Relaxed surfaces of BiSr3C4O12KRb3SF3 (Pmm2)

Miller indices refer to the conventional cell with roughly a = 5.2 Å, b = 5.0 Å, c = 18.2 Å. A slab's termination, or an adsorbate's site, needn't be the most stable one. Unless it was free, the lattice is the bulk crystal's, which may come from another functional.

A (010) slab (3 Bi, 12 C, 9 F, 3 K, 36 O, 9 Rb, 3 S and 9 Sr atoms), relaxed in r2SCAN+rVV10 with the first 28 atoms held:
84
Lattice="5.2082 0 0 0 18.1208 0 0 0 28.385" pbc="T T F"
O 1.118 2.389 12.944
O 4.09 2.389 12.944
C 0 3.027 12.944
O 0 4.319 12.944
Sr 2.604 4.554 12.944
O 1.487 6.922 12.944
O 3.721 6.922 12.944
C 2.604 7.565 12.944
O 2.604 8.856 12.944
Sr 0 9.07 12.944
O 1.117 11.448 12.944
O 4.091 11.448 12.944
C 0 12.088 12.944
O 0 13.381 12.944
Sr 2.604 13.614 12.944
O 1.487 15.979 12.944
O 3.721 15.979 12.944
C 2.604 16.621 12.944
O 2.604 17.91 12.944
Bi 0 18.07 12.944
Rb 2.604 1.606 15.441
F 2.604 4.615 15.441
Rb 0 6.052 15.441
F 0 9.088 15.441
Rb 2.604 10.566 15.441
F 2.604 13.533 15.441
K 0 14.769 15.441
S 0 17.72 15.441
C 2.604 16.636 7.643
O 2.604 17.921 7.59
Bi 0 18.067 7.626
O 1.487 15.994 7.671
O 3.722 15.994 7.671
O 1.114 2.309 7.922
O 4.094 2.309 7.922
C 0 2.937 8.058
Sr 2.604 4.507 8.159
O 1.488 6.892 8.185
O 3.721 6.892 8.185
C 2.604 7.534 8.211
Sr 0 9.077 8.194
O 1.116 11.483 8.232
O 4.092 11.483 8.232
Sr 2.604 13.648 8.182
O 0 4.202 8.319
O 2.604 8.824 8.252
C 0 12.12 8.317
O 0 13.401 8.471
S 0 17.938 10.04
Rb 2.604 1.613 10.41
F 2.604 4.556 10.515
Rb 0 6.036 10.546
F 0 9.097 10.533
F 2.604 13.732 10.538
Rb 2.604 10.586 10.559
K 0 14.956 10.633
O 0 4.237 17.784
O 1.488 6.893 17.798
O 3.72 6.893 17.798
C 2.604 7.535 17.8
O 2.604 8.825 17.806
Sr 0 9.059 17.838
O 1.116 11.443 17.807
O 4.093 11.443 17.807
C 0 12.083 17.801
O 0 13.377 17.791
Sr 2.604 4.514 17.864
Sr 2.604 13.606 17.892
C 0 2.963 17.992
O 1.116 2.329 18.099
O 4.093 2.329 18.099
O 1.488 15.976 18.236
O 3.721 15.976 18.236
C 2.604 16.621 18.268
O 2.604 17.904 18.326
Bi 0 18.06 18.412
F 2.604 4.764 20.2
Rb 0 6.101 20.174
F 0 9.042 20.183
Rb 2.604 10.526 20.181
F 2.604 13.349 20.207
K 0 14.797 20.267
Rb 2.604 1.859 20.58
S 0 17.998 20.866
